Relaxed surfaces of Ca2Ta2O7 (P21)

Miller indices refer to the conventional cell with roughly a = 7.7 Å, b = 5.5 Å, c = 13.5 Å, beta = 98.2°. A slab's termination, or an adsorbate's site, needn't be the most stable one. Unless it was free, the lattice is the bulk crystal's, which may come from another functional.

A (001) slab (8 Ca, 28 O and 8 Ta atoms), relaxed in r2SCAN:
44
Lattice="5.482 0 0 0 7.6785 0 0 0 26.6348" pbc="T T F"
O 1.522 0.775 7.656
O 1.522 4.998 7.656
Ca 2.659 2.886 7.772
O 4.195 1.237 8.046
O 4.195 4.536 8.045
Ca 2.981 6.726 8.406
Ta 0.262 0.996 8.971
Ta 0.262 4.778 8.971
O 0.816 2.887 9.305
O 5.352 6.726 9.304
O 2.041 0.491 10.363
O 2.042 5.283 10.362
O 4.834 1.168 10.916
O 4.834 4.606 10.916
Ca 0.447 6.726 11.658
Ta 3.129 0.947 11.817
Ta 3.129 4.827 11.817
O 2.731 2.887 11.861
Ca 0.367 2.887 12.093
O 3.638 6.726 12.199
O 1.582 0.631 13.068
O 1.582 5.143 13.068
O 4.323 1.304 13.567
O 4.323 4.471 13.567
O 0.897 2.888 14.436
Ca 3.108 6.727 14.542
Ta 0.388 0.988 14.817
Ta 0.388 4.787 14.818
O 5.472 6.727 14.773
Ca 3.188 2.888 14.977
O 2.093 0.768 15.718
O 2.093 5.008 15.719
O 4.782 1.445 16.272
O 4.783 4.331 16.273
O 2.611 2.888 17.331
O 3.557 6.727 17.33
Ta 3.003 0.94 17.663
Ta 3.003 4.836 17.664
Ca 0.24 2.888 18.229
O 1.454 0.698 18.589
O 1.454 5.078 18.59
Ca 5.4 6.728 18.862
O 4.263 1.161 18.979
O 4.263 4.616 18.979
